Relaxed structures from a DFT study of a Si dangling bond (backed by three Si, a centre of the Pb family) near the interface of SiO2 on Si(110) (model 2)

They can include metastable forms and reference structures, such as a clean host or a free molecule. Learned potentials proposed many of the starting structures, and made any amorphous part.

A periodic cell (H3O73Si153, net moment 1 μB), relaxed in HSE06:
229
Lattice="10.8886 0 0 0 11.5491 0 0.126 0.4346 30.8014" pbc="T T T"
O 0.726 4.465 0.531
O 9.416 5.951 0.505
Si 4.141 6.389 0.463
O 9.519 10.411 0.513
O 5.786 0.259 0.848
O 5.593 7.039 0.792
O 7.459 8.911 1.18
Si 1.318 0.113 1.703
Si 2.691 2.071 1.666
Si 8.16 2.269 1.748
Si 8.434 10.11 1.707
Si 6.784 4.108 1.782
Si 8.36 5.879 1.789
Si 6.764 7.568 1.792
Si 1.487 4.086 1.926
Si 2.597 9.702 1.935
Si 6.937 0.323 2.012
Si 1.338 7.794 2.196
Si 2.784 5.983 2.258
Si 4.101 2.091 3.638
Si 0.027 0.176 3.69
Si 9.561 2.122 3.68
Si 4.158 9.79 3.728
Si 0.066 4.009 3.804
Si 5.476 4.028 3.754
Si 9.532 5.876 3.821
Si 5.557 7.881 3.82
Si 9.545 9.799 3.772
Si 5.505 0.193 3.851
Si 4.209 5.973 4.042
Si 10.795 7.831 3.951
Si 1.402 0.18 5.621
Si 2.782 2.091 5.625
Si 8.22 2.097 5.649
Si 1.422 4.006 5.726
Si 6.82 3.983 5.695
Si 8.159 5.912 5.713
Si 6.873 7.89 5.74
Si 2.774 9.799 5.653
Si 8.196 9.831 5.703
Si 6.834 0.196 5.768
Si 2.751 5.946 5.843
Si 1.402 7.875 5.76
Si 0.058 0.178 7.572
Si 4.102 2.089 7.599
Si 9.574 2.094 7.582
Si 0.044 4.015 7.635
Si 5.467 4.005 7.63
Si 9.565 5.936 7.607
Si 5.478 7.878 7.636
Si 4.11 9.801 7.607
Si 9.575 9.813 7.612
Si 5.469 0.178 7.665
Si 4.128 5.944 7.72
Si 10.917 7.876 7.653
Si 1.393 0.175 9.513
Si 2.75 2.1 9.537
Si 8.209 2.095 9.511
Si 6.842 4.012 9.547
Si 8.203 5.938 9.527
Si 6.85 7.873 9.542
Si 2.751 9.799 9.534
Si 8.207 9.802 9.535
Si 6.844 0.174 9.565
Si 1.393 4.022 9.572
Si 2.753 5.945 9.616
Si 1.394 7.87 9.56
Si 10.913 0.178 11.43
Si 9.56 2.107 11.436
Si 5.475 0.177 11.473
Si 4.12 2.1 11.466
Si 5.486 4.02 11.487
Si 10.93 4.02 11.502
Si 4.124 5.937 11.52
Si 9.555 5.94 11.453
Si 5.475 7.869 11.452
Si 10.917 7.865 11.459
Si 4.12 9.797 11.455
Si 9.56 9.794 11.46
Si 8.191 2.124 13.348
Si 1.415 7.845 13.348
Si 1.405 11.722 13.332
Si 6.844 0.196 13.378
Si 2.784 2.08 13.412
Si 1.409 4 13.441
Si 6.819 4.037 13.438
Si 2.771 5.922 13.448
Si 8.189 5.957 13.368
Si 6.807 7.876 13.378
Si 2.748 9.793 13.37
Si 8.17 9.802 13.366
Si 10.942 7.878 15.233
Si 9.578 9.78 15.241
Si 10.917 11.724 15.224
Si 9.545 2.101 15.254
Si 9.577 5.922 15.261
Si 5.409 7.89 15.28
Si 4.1 9.864 15.298
Si 5.532 11.699 15.32
Si 4.131 2.082 15.369
Si 5.464 4.015 15.403
Si 10.93 4.004 15.368
Si 4.067 5.939 15.425
Si 8.14 5.83 17.112
Si 6.833 7.783 17.124
Si 1.465 8.085 17.094
Si 1.298 0.346 17.19
Si 8.18 1.986 17.164
Si 8.371 9.588 17.243
Si 6.954 11.56 17.214
Si 2.734 2.187 17.289
Si 2.631 6.038 17.338
Si 2.808 9.989 17.27
Si 6.759 3.911 17.392
Si 1.299 4.078 17.396
O 0.11 0.612 18.326
O 9.505 9.301 18.441
Si 9.821 1.655 18.803
Si 10.893 8.486 18.824
Si 5.497 7.768 19.046
Si 9.396 5.807 19.06
Si 4.316 9.814 19.144
Si 5.597 11.801 19.102
O 10.589 6.937 19.199
Si 3.994 1.961 19.28
Si 10.658 3.791 19.261
Si 3.954 5.991 19.282
Si 5.289 4.023 19.374
O 0.841 9.215 20.022
O 9.197 0.986 20.167
O 6.613 7.588 20.24
O 6.585 0.608 20.381
H 3.517 9.779 20.394
Si 7.957 6.759 20.625
O 7.771 2.997 20.92
O 1.525 11.627 20.889
Si 7.865 1.382 20.994
Si 2.633 1.252 21.179
O 8.944 7.91 21.202
Si 6.695 4.141 21.318
Si 0.975 10.165 21.335
Si 0.693 3.741 21.424
O 1.432 5.177 21.408
Si 2.861 5.917 21.416
O 1.783 2.556 21.607
O 7.451 5.559 21.602
O 10.367 10.109 21.962
O 2.567 7.289 22.192
Si 9.104 9.134 22.236
O 3.846 5.007 22.318
O 7.741 10.004 22.278
O 3.592 0.776 22.398
O 2.046 9.715 22.475
O 7.914 1.023 22.556
O 10.594 3.664 22.74
O 6.028 3.803 22.774
Si 2.801 8.506 23.216
Si 7.354 11.233 23.264
O 4.427 8.576 23.436
Si 4.932 4.764 23.481
O 5.765 11.274 23.501
O 9.289 8.398 23.64
Si 4.408 0.572 23.787
O 5.55 6.186 23.923
H 4.786 1.857 24.347
Si 10.946 3.453 24.313
O 1.671 3.555 24.419
Si 5.338 7.693 24.466
O 8.176 11.105 24.635
O 2.192 8.33 24.722
O 6.799 8.338 24.686
O 4.246 4.03 24.752
O 10.534 1.983 24.861
Si 8.39 8.05 24.919
O 3.486 11.333 24.897
O 2.529 5.885 25.19
O 8.619 6.501 25.227
Si 2.757 4.31 25.328
O 10.259 4.521 25.322
Si 2.829 7.323 25.835
O 4.446 7.6 25.85
O 9.023 9.021 26.05
Si 8.67 10.593 26.078
Si 9.652 5.738 26.19
Si 10.246 1.579 26.408
Si 3.348 11.436 26.513
O 9.918 11.535 26.525
O 10.841 6.714 26.655
O 3.153 1.423 26.949
O 8.922 2.374 26.854
O 2.524 3.899 26.869
O 2.038 10.628 27.048
O 6.449 1.47 27.112
O 7.412 10.607 27.064
O 6.79 3.939 27.233
O 4.762 10.945 27.159
O 0.624 2.045 27.323
O 6.593 6.668 27.324
H 5.654 6.863 27.274
O 2.294 7.342 27.36
Si 2.159 2.503 27.604
Si 7.524 2.555 27.627
O 8.843 5.4 27.554
Si 6.215 11.502 27.599
Si 7.259 5.335 27.903
Si 0.754 7.284 27.929
O 0.444 8.833 28.264
Si 1.34 10.166 28.451
O 7.911 2.485 29.216
O 2.498 2.726 29.176
O 0.394 6.373 29.226
O 0.396 11.212 29.237
O 6.443 11.538 29.185
O 2.582 9.996 29.43
O 6.948 5.151 29.489
O 9.761 4.215 29.867
O 4.015 0.811 29.951
O 5.114 3.138 29.986
O 10.241 1.687 30.245
Si 3.686 2.378 30.248
Si 9.087 2.806 30.305
O 3.464 7.87 30.343
Si 5.354 11.537 30.34
O 4.508 5.507 30.375
Si 10.574 5.503 30.406
Si 5.807 4.537 30.471
O 4.974 9.993 30.53
Si 3.457 9.459 30.641
Si 10.812 11.793 30.675

A periodic cell (H3O73Si153, charge -1), relaxed in HSE06:
229
Lattice="10.8886 0 0 0 11.5491 0 0.126 0.4346 30.8014" pbc="T T T"
O 0.704 4.431 0.526
O 9.376 5.921 0.477
Si 4.129 6.416 0.476
O 9.497 10.445 0.5
O 5.835 0.317 0.821
O 5.607 7.024 0.804
O 7.465 8.916 1.183
Si 1.355 0.087 1.697
Si 2.685 2.088 1.664
Si 8.446 10.11 1.714
Si 8.18 2.277 1.761
Si 6.798 4.114 1.794
Si 8.371 5.888 1.8
Si 6.769 7.573 1.801
Si 1.055 7.796 1.796
Si 1.521 4.141 1.916
Si 6.955 0.331 2.02
Si 2.523 9.6 1.957
Si 2.683 6.141 2.229
Si 4.107 2.101 3.625
Si 0.037 0.176 3.67
Si 9.593 2.138 3.678
Si 5.452 4.057 3.738
Si 4.135 9.792 3.696
Si 5.491 0.191 3.836
Si 0.085 4.035 3.79
Si 9.578 5.925 3.816
Si 0.021 7.843 3.848
Si 5.547 7.893 3.82
Si 9.585 9.775 3.763
Si 4.162 6.001 3.977
Si 1.411 0.184 5.604
Si 2.784 2.101 5.61
Si 8.219 2.112 5.626
Si 2.784 9.803 5.643
Si 6.842 0.201 5.741
Si 1.434 4.024 5.713
Si 6.82 4.005 5.667
Si 8.174 5.927 5.687
Si 1.403 7.885 5.728
Si 6.882 7.899 5.724
Si 8.21 9.837 5.676
Si 2.764 5.965 5.825
Si 0.06 0.189 7.551
Si 5.481 0.187 7.645
Si 4.112 2.099 7.579
Si 9.576 2.107 7.562
Si 0.05 4.027 7.617
Si 5.477 4.016 7.612
Si 9.571 5.949 7.589
Si 0.038 7.886 7.624
Si 5.489 7.889 7.622
Si 4.119 9.812 7.592
Si 9.58 9.82 7.591
Si 4.139 5.955 7.7
Si 1.397 0.185 9.493
Si 6.852 0.184 9.547
Si 2.757 2.109 9.518
Si 8.216 2.106 9.494
Si 6.849 4.022 9.53
Si 8.211 5.947 9.51
Si 1.396 7.881 9.537
Si 6.858 7.883 9.528
Si 2.757 9.808 9.516
Si 8.216 9.812 9.517
Si 1.399 4.032 9.553
Si 2.76 5.956 9.594
Si 10.92 0.187 11.414
Si 4.125 2.109 11.45
Si 9.566 2.117 11.421
Si 9.561 5.949 11.438
Si 5.48 7.878 11.437
Si 10.925 7.874 11.442
Si 4.123 9.806 11.439
Si 9.566 9.803 11.444
Si 5.481 0.186 11.455
Si 0.049 4.029 11.486
Si 5.491 4.03 11.47
Si 4.127 5.947 11.502
Si 8.197 2.133 13.333
Si 1.419 7.853 13.333
Si 1.409 11.731 13.318
Si 6.849 0.205 13.363
Si 2.789 2.089 13.398
Si 1.414 4.008 13.427
Si 6.823 4.046 13.422
Si 2.777 5.931 13.432
Si 8.195 5.965 13.352
Si 6.812 7.885 13.363
Si 2.753 9.802 13.356
Si 8.176 9.811 13.35
Si 9.548 2.11 15.241
Si 9.58 5.93 15.248
Si 10.947 7.886 15.22
Si 9.581 9.788 15.228
Si 10.921 11.733 15.211
Si 5.415 7.898 15.266
Si 4.103 9.873 15.285
Si 5.537 11.708 15.305
Si 4.135 2.091 15.356
Si 5.469 4.023 15.389
Si 10.935 4.012 15.356
Si 4.071 5.947 15.41
Si 8.145 5.838 17.101
Si 6.836 7.791 17.113
Si 1.468 8.093 17.082
Si 1.299 0.355 17.179
Si 8.184 1.994 17.153
Si 8.376 9.596 17.23
Si 6.957 11.568 17.201
Si 2.737 2.195 17.278
Si 2.636 6.046 17.325
Si 2.811 9.998 17.257
Si 6.761 3.919 17.38
Si 1.302 4.086 17.385
O 0.113 0.622 18.319
O 9.509 9.308 18.431
Si 9.823 1.666 18.793
Si 10.897 8.493 18.813
Si 9.398 5.815 19.049
Si 5.499 7.776 19.033
Si 4.318 9.822 19.132
Si 5.6 11.81 19.088
O 10.592 6.945 19.191
Si 3.995 1.968 19.271
Si 10.663 3.799 19.255
Si 3.955 5.998 19.271
Si 5.291 4.031 19.364
O 0.842 9.223 20.013
O 9.198 0.997 20.16
O 6.614 7.596 20.23
O 6.587 0.617 20.368
H 3.522 9.788 20.384
Si 7.959 6.768 20.613
O 7.77 3.006 20.911
O 1.527 11.633 20.882
Si 7.865 1.391 20.985
Si 2.636 1.257 21.173
O 8.945 7.922 21.189
Si 6.694 4.152 21.31
Si 0.978 10.171 21.327
Si 0.694 3.746 21.422
O 1.437 5.181 21.402
Si 2.865 5.924 21.407
O 1.784 2.561 21.599
O 7.454 5.568 21.591
O 10.368 10.116 21.953
O 2.566 7.298 22.175
Si 9.102 9.143 22.226
O 3.854 5.018 22.307
O 7.742 10.016 22.263
O 3.594 0.781 22.392
O 7.91 1.032 22.546
O 2.047 9.72 22.466
O 10.595 3.67 22.737
O 6.031 3.815 22.767
Si 2.801 8.509 23.209
Si 7.354 11.24 23.256
O 4.427 8.578 23.424
Si 4.934 4.773 23.478
O 5.765 11.279 23.493
O 9.284 8.403 23.627
Si 4.405 0.572 23.787
O 5.548 6.194 23.923
H 4.784 1.858 24.345
Si 10.946 3.463 24.314
O 1.672 3.562 24.409
Si 5.335 7.702 24.469
O 8.184 11.111 24.62
O 4.246 4.027 24.738
O 2.182 8.327 24.708
O 6.798 8.348 24.675
O 10.529 1.996 24.863
Si 8.389 8.059 24.912
O 3.48 11.333 24.889
O 2.542 5.889 25.171
O 8.62 6.511 25.219
Si 2.76 4.313 25.322
O 10.263 4.539 25.315
Si 2.825 7.327 25.828
O 4.435 7.626 25.84
O 9.027 9.031 26.037
Si 8.671 10.603 26.071
Si 9.652 5.753 26.19
Si 10.247 1.589 26.414
Si 3.343 11.436 26.511
O 9.917 11.544 26.516
O 10.837 6.734 26.651
O 3.153 1.428 26.931
O 8.923 2.378 26.862
O 2.527 3.903 26.86
O 2.037 10.63 27.047
O 7.404 10.608 27.041
O 6.453 1.468 27.126
O 4.763 10.946 27.139
O 6.797 3.934 27.247
O 0.631 2.053 27.317
O 6.582 6.651 27.295
O 2.294 7.328 27.35
H 5.67 6.906 27.445
O 8.838 5.409 27.544
Si 2.168 2.508 27.605
Si 7.528 2.55 27.649
Si 6.211 11.498 27.602
Si 7.258 5.335 27.913
Si 0.758 7.282 27.937
O 0.471 8.832 28.274
Si 1.364 10.167 28.472
O 7.916 2.472 29.232
O 2.514 2.733 29.169
O 0.39 6.351 29.209
O 0.409 11.21 29.243
O 6.44 11.5 29.181
O 2.631 10.024 29.418
O 6.933 5.177 29.492
O 9.76 4.208 29.84
O 4.041 0.833 29.939
O 5.125 3.158 29.977
O 10.265 1.692 30.236
Si 3.7 2.394 30.254
Si 9.105 2.802 30.314
O 3.542 7.891 30.275
O 4.497 5.504 30.423
Si 10.568 5.494 30.405
Si 5.366 11.551 30.357
Si 5.807 4.553 30.494
O 4.977 10.024 30.604
Si 3.458 9.464 30.666
Si 10.826 11.794 30.687

A periodic cell (H7O146Si306, charge +1), relaxed in HSE06:
459
Lattice="10.8886 11.5491 0 -10.8886 11.5491 0 0.126 0.4346 30.8014" pbc="T T T"
Si 4.143 17.935 0.448
O 0.75 4.517 0.542
O -1.457 5.967 0.509
Si 4.139 6.39 0.498
O -1.353 10.39 0.516
O 9.53 10.411 0.507
O 0.717 16.018 0.528
O -1.491 17.483 0.48
O -5.294 7.035 0.785
O 5.58 7.058 0.804
O -5.111 11.826 0.834
H 0.562 19.264 0.839
O 5.786 11.801 0.851
O -3.429 8.907 1.172
O 7.461 8.917 1.171
Si -2.468 10.118 1.688
Si 8.445 10.111 1.7
Si -9.562 11.656 1.697
Si 1.298 11.689 1.709
Si -8.193 13.616 1.655
Si 2.697 13.627 1.659
Si -2.72 13.819 1.739
Si 8.167 13.822 1.74
Si -2.538 5.876 1.77
Si -4.13 7.568 1.787
Si 6.778 7.572 1.786
Si -4.099 15.654 1.772
Si 6.78 15.652 1.77
Si -2.525 17.423 1.776
Si 1.468 4.065 1.934
Si -8.27 9.706 1.934
Si 1.485 15.64 1.918
Si 2.614 9.756 1.976
Si -3.959 11.884 1.994
Si 6.952 11.875 2
Si 1.315 19.349 2.123
Si 2.784 17.537 2.243
Si 2.833 5.912 2.319
Si 1.577 7.817 2.626
Si -6.786 13.638 3.632
Si 4.104 13.648 3.633
Si 0.035 0.169 3.684
Si -1.331 2.105 3.678
Si -6.729 9.787 3.727
Si 4.212 9.809 3.749
Si 0.025 11.745 3.7
Si -1.331 13.683 3.68
Si 5.473 15.587 3.745
Si 0.064 3.987 3.813
Si -1.392 5.821 3.815
Si -5.33 7.881 3.816
Si 5.59 7.885 3.824
Si -1.377 9.847 3.77
Si -5.384 11.738 3.838
Si 5.536 11.771 3.846
Si -5.38 15.55 3.754
Si 0.072 15.562 3.8
Si -1.345 17.434 3.807
Si -1.334 21.34 3.764
Si -0.222 7.827 3.935
Si -0.066 19.381 3.934
Si 4.2 17.528 4.03
Si 4.281 5.956 4.089
Si 2.801 9.824 5.649
Si -9.482 11.726 5.617
Si 1.409 11.739 5.621
Si -8.098 13.633 5.622
Si 2.79 13.648 5.623
Si 8.224 13.647 5.649
Si 1.429 3.997 5.727
Si -2.745 5.904 5.717
Si -4.02 7.888 5.736
Si 1.458 7.877 5.691
Si 6.895 7.891 5.75
Si -8.107 9.799 5.656
Si -2.709 9.836 5.708
Si 8.213 9.832 5.699
Si -2.662 13.641 5.651
Si -4.05 15.53 5.701
Si 6.81 15.524 5.689
Si 1.426 15.56 5.723
Si -2.713 17.46 5.705
Si 2.773 5.927 5.844
Si 6.847 11.743 5.773
Si -4.064 11.752 5.761
Si 2.757 17.498 5.842
Si 1.406 19.426 5.754
Si 0.067 0.179 7.57
Si -1.309 2.092 7.58
Si 0.051 4.011 7.635
Si -1.318 5.929 7.592
Si -5.409 7.877 7.635
Si 0.026 7.875 7.595
Si 5.488 7.877 7.635
Si -6.774 9.801 7.608
Si -1.308 9.819 7.596
Si 4.124 9.802 7.612
Si 0.068 11.729 7.572
Si -6.781 13.639 7.597
Si -1.306 13.643 7.582
Si 4.106 13.639 7.598
Si -5.413 15.55 7.628
Si 0.052 15.563 7.634
Si 5.469 15.553 7.63
Si -1.313 17.485 7.604
Si 0.037 19.425 7.646
Si -1.304 21.363 7.611
Si 4.141 5.942 7.729
Si -5.417 11.726 7.664
Si 5.478 11.73 7.664
Si 4.131 17.492 7.718
Si -2.678 5.94 9.518
Si -4.033 7.872 9.536
Si 1.405 7.869 9.516
Si 6.858 7.872 9.541
Si -8.133 9.797 9.533
Si -2.673 9.798 9.527
Si 2.757 9.799 9.528
Si 8.214 9.802 9.531
Si -9.489 11.724 9.511
Si 1.4 11.725 9.512
Si -8.132 13.647 9.535
Si -2.673 13.643 9.508
Si 2.756 13.649 9.536
Si 8.215 13.645 9.509
Si -4.039 15.561 9.545
Si 6.851 15.562 9.541
Si -2.679 17.486 9.522
Si 1.399 4.021 9.57
Si 2.758 5.942 9.614
Si -4.035 11.722 9.558
Si 6.852 11.723 9.563
Si 1.399 15.571 9.57
Si 2.759 17.493 9.614
Si 1.399 19.419 9.555
Si -1.323 2.106 11.433
Si -1.327 5.938 11.444
Si -5.408 7.868 11.448
Si 0.032 7.864 11.426
Si 5.482 7.868 11.449
Si 0.029 11.726 11.426
Si 10.918 11.726 11.427
Si -1.322 13.657 11.433
Si -1.327 17.489 11.449
Si 0.046 4.018 11.498
Si 4.13 5.938 11.518
Si -6.762 9.796 11.452
Si -1.322 9.794 11.451
Si 4.126 9.795 11.451
Si -5.405 11.723 11.466
Si 5.48 11.725 11.468
Si -6.761 13.647 11.462
Si 4.128 13.65 11.463
Si -5.398 15.568 11.483
Si 0.046 15.568 11.499
Si 5.493 15.57 11.482
Si 4.13 17.486 11.517
Si 0.033 19.413 11.454
Si -1.323 21.343 11.457
Si 1.421 7.845 13.323
Si -9.478 11.721 13.327
Si 1.411 11.723 13.326
Si -2.693 13.671 13.343
Si 8.195 13.671 13.343
Si 1.421 19.393 13.342
Si 1.416 3.998 13.435
Si 2.775 5.921 13.441
Si -2.693 5.956 13.36
Si -4.074 7.874 13.372
Si 6.815 7.875 13.375
Si -8.135 9.792 13.367
Si -2.713 9.8 13.357
Si 2.753 9.793 13.363
Si 8.175 9.801 13.361
Si -4.038 11.743 13.372
Si 6.849 11.743 13.374
Si -8.1 13.628 13.406
Si 2.789 13.63 13.408
Si 1.415 15.549 13.437
Si -4.064 15.586 13.433
Si 6.826 15.585 13.432
Si -2.693 17.504 13.363
Si 2.777 17.471 13.443
Si -1.338 2.099 15.247
Si 0.058 7.878 15.214
Si -1.305 9.78 15.231
Si 0.034 11.724 15.216
Si -1.338 13.649 15.248
Si 0.059 19.426 15.228
Si -1.305 21.329 15.235
Si 0.034 23.272 15.217
Si -1.306 5.921 15.252
Si -5.474 7.887 15.273
Si 5.414 7.888 15.274
Si -6.784 9.862 15.294
Si 4.104 9.862 15.293
Si -5.352 11.696 15.313
Si 5.535 11.697 15.314
Si -1.307 17.47 15.257
Si 0.046 4.003 15.362
Si 4.072 5.939 15.419
Si -6.752 13.63 15.363
Si 4.137 13.631 15.364
Si -5.421 15.562 15.397
Si 0.046 15.553 15.364
Si 5.469 15.562 15.397
Si 4.073 17.487 15.42
Si -2.745 5.829 17.103
Si -4.051 7.78 17.117
Si 6.837 7.781 17.119
Si 1.469 8.084 17.078
Si -2.747 17.377 17.106
Si 1.47 19.633 17.088
Si -2.515 9.586 17.232
Si 8.374 9.586 17.236
Si -3.93 11.558 17.206
Si 6.958 11.558 17.207
Si -9.584 11.894 17.183
Si 1.304 11.895 17.182
Si -2.704 13.534 17.157
Si 8.184 13.532 17.156
Si 2.634 6.038 17.33
Si -8.075 9.987 17.266
Si 2.812 9.987 17.264
Si -8.149 13.735 17.282
Si 2.739 13.736 17.284
Si 2.636 17.587 17.332
Si 1.304 4.077 17.388
Si -4.126 15.458 17.385
Si 6.764 15.458 17.385
Si 1.304 15.627 17.392
O 0.116 0.611 18.317
O 0.115 12.16 18.316
O -1.379 9.3 18.428
O -1.379 20.848 18.432
Si -1.063 1.653 18.795
Si 0.008 8.484 18.811
Si -1.063 13.203 18.796
Si 0.008 20.033 18.818
Si -5.388 7.766 19.039
Si 5.499 7.766 19.039
Si -1.489 5.806 19.051
Si -6.567 9.812 19.14
Si 4.32 9.812 19.138
Si -5.287 11.799 19.095
Si 5.601 11.799 19.096
Si -1.49 17.354 19.053
O -0.294 6.936 19.186
O -0.296 18.484 19.189
Si -0.228 3.789 19.251
Si 3.957 5.989 19.273
Si -6.89 13.509 19.273
Si 3.998 13.509 19.276
Si -0.228 15.339 19.256
Si 3.959 17.538 19.275
Si -5.596 15.57 19.367
Si 5.294 15.57 19.368
O 0.844 9.216 20.007
O 0.843 20.762 20.015
O -4.271 7.585 20.231
O 6.615 7.585 20.232
O -1.688 12.532 20.159
O 9.201 12.531 20.159
H -7.366 9.776 20.389
H 3.519 9.776 20.387
O -4.299 12.154 20.373
O 6.589 12.153 20.375
Si -2.927 6.757 20.617
Si -2.929 18.306 20.618
O -9.36 11.625 20.882
O 1.527 11.626 20.878
O -3.113 14.543 20.913
O 7.777 14.543 20.912
Si -3.018 12.928 20.987
Si 7.871 12.928 20.987
O -1.94 7.907 21.195
Si -8.254 12.8 21.172
Si 2.633 12.8 21.174
O -1.942 19.459 21.193
Si 0.976 10.164 21.322
Si -4.189 15.688 21.31
Si 6.701 15.688 21.31
Si 0.978 21.713 21.328
Si 0.694 3.741 21.414
O 1.431 5.178 21.398
Si 2.862 5.914 21.407
Si 0.694 15.291 21.419
O 1.434 16.727 21.4
Si 2.865 17.463 21.409
O 1.784 2.556 21.597
O -3.431 5.556 21.593
O 1.782 14.104 21.603
O -3.433 17.105 21.595
O -0.52 10.106 21.951
O -0.519 21.657 21.956
O 2.572 7.285 22.186
Si -1.782 9.131 22.228
O 2.576 18.836 22.186
Si -1.782 20.681 22.227
O 3.843 4.999 22.307
O -3.145 10 22.275
O 7.744 10.001 22.274
O 3.847 16.55 22.309
O -7.296 12.326 22.392
O 3.587 12.323 22.397
O 2.046 9.713 22.464
O -2.969 12.568 22.549
O 7.92 12.568 22.549
O 2.048 21.262 22.469
O -0.294 3.664 22.73
O -0.292 15.219 22.738
O -4.859 15.349 22.766
O 6.032 15.349 22.766
Si 2.802 8.506 23.204
Si 2.806 20.054 23.208
Si -3.532 11.231 23.256
Si 7.356 11.231 23.256
O -6.457 8.579 23.431
O 4.428 8.581 23.427
O -5.121 11.275 23.494
O 5.766 11.274 23.491
Si -5.957 16.311 23.468
Si 4.936 16.31 23.471
O -1.595 8.394 23.633
O -1.597 19.942 23.631
Si -6.478 12.122 23.779
Si 4.409 12.117 23.781
O -5.336 6.185 23.91
O 5.549 6.186 23.905
Si 0.057 3.45 24.301
H -6.101 13.408 24.341
H 4.784 13.402 24.346
Si 0.057 15.003 24.309
O 1.671 3.55 24.412
Si 5.339 7.692 24.45
O 1.671 15.098 24.42
Si -5.547 7.691 24.456
O -2.713 11.105 24.631
O 8.17 11.105 24.633
O -4.087 8.335 24.682
O 2.195 8.331 24.714
O 6.799 8.335 24.677
O -6.642 15.584 24.745
O 4.25 15.578 24.744
O 2.198 19.875 24.716
O -0.357 1.98 24.849
Si -2.495 8.049 24.911
O -7.399 11.335 24.892
O 3.493 11.326 24.897
O -0.359 13.533 24.855
Si -2.498 19.595 24.908
O 2.52 5.884 25.186
O -2.269 6.499 25.225
O 2.527 17.429 25.19
O -2.273 18.046 25.22
Si 2.756 4.309 25.318
O -0.63 4.515 25.316
Si 2.762 15.854 25.322
O -0.629 16.068 25.325
Si 2.83 7.322 25.824
O -6.437 7.591 25.843
O 4.449 7.591 25.838
Si 2.833 18.868 25.828
O -1.862 9.019 26.044
O -1.867 20.564 26.042
Si -2.215 10.591 26.071
Si 8.678 10.588 26.069
Si -1.237 5.731 26.182
Si -1.24 17.287 26.186
Si -0.643 1.571 26.393
Si -0.64 13.127 26.401
Si -7.537 11.435 26.506
Si 3.361 11.425 26.511
O -0.968 11.534 26.52
O 9.933 11.525 26.508
O -0.051 18.266 26.65
O -0.047 6.707 26.651
O 8.912 13.898 26.843
O 2.525 3.897 26.86
O -1.955 13.926 26.864
O 2.539 15.437 26.864
O -8.842 10.62 27.044
O -7.739 12.968 26.95
O 3.166 12.958 26.956
O -3.47 10.606 27.064
O 2.055 10.615 27.059
O 7.432 10.614 27.071
O -4.432 13.022 27.095
H -5.232 6.847 27.225
H 5.645 6.855 27.186
O -6.122 10.948 27.155
O 4.769 10.923 27.159
O 6.433 13.01 27.154
O -4.1 15.492 27.225
O 6.791 15.477 27.232
O 0.618 2.047 27.312
O -4.295 6.662 27.324
O 0.634 13.584 27.314
O -4.308 18.225 27.319
O 2.297 7.35 27.352
O 2.296 18.892 27.353
O -2.041 5.389 27.549
Si -4.668 11.506 27.587
Si 6.219 11.481 27.61
Si 2.168 14.044 27.594
Si -8.736 14.052 27.592
Si -3.363 14.109 27.616
Si 7.525 14.093 27.629
O -2.052 16.96 27.553
Si -3.628 5.327 27.894
Si 0.756 7.285 27.916
Si -3.64 16.893 27.891
Si 0.756 18.833 27.919
O 0.439 8.832 28.259
O 0.448 20.381 28.265
Si 1.335 10.161 28.447
Si 1.342 21.714 28.444
O 0.402 6.385 29.225
O 0.394 11.212 29.23
O 6.432 11.476 29.2
O -4.442 11.555 29.174
O -2.991 14.041 29.213
O 7.927 14.032 29.218
O -8.404 14.281 29.168
O 2.498 14.266 29.172
O 0.397 17.918 29.215
O 0.395 22.765 29.224
O -8.313 10.005 29.438
O -3.931 5.141 29.485
O 2.553 9.983 29.463
O -3.962 16.715 29.48
O -1.118 15.753 29.848
O -1.106 4.219 29.881
O -6.879 12.366 29.939
O 4.011 12.348 29.958
O -5.786 14.697 29.969
O 5.116 14.678 29.982
O -0.663 13.226 30.243
Si -7.212 13.932 30.23
Si 3.687 13.92 30.239
O -0.629 1.695 30.256
Si -1.787 2.808 30.303
Si -5.535 11.549 30.324
Si -1.806 14.355 30.29
O 3.471 19.425 30.335
Si -0.304 5.516 30.403
O 4.491 5.503 30.421
O 3.404 7.853 30.413
Si 5.344 11.519 30.353
Si -0.317 17.046 30.388
O 4.512 17.053 30.36
O -5.904 10.002 30.515
Si -5.088 16.086 30.465
Si 5.808 16.081 30.456
Si -7.419 9.466 30.632
O 4.934 9.985 30.587
Si 3.422 9.445 30.67
Si -0.08 11.789 30.666
Si 10.823 11.791 30.666
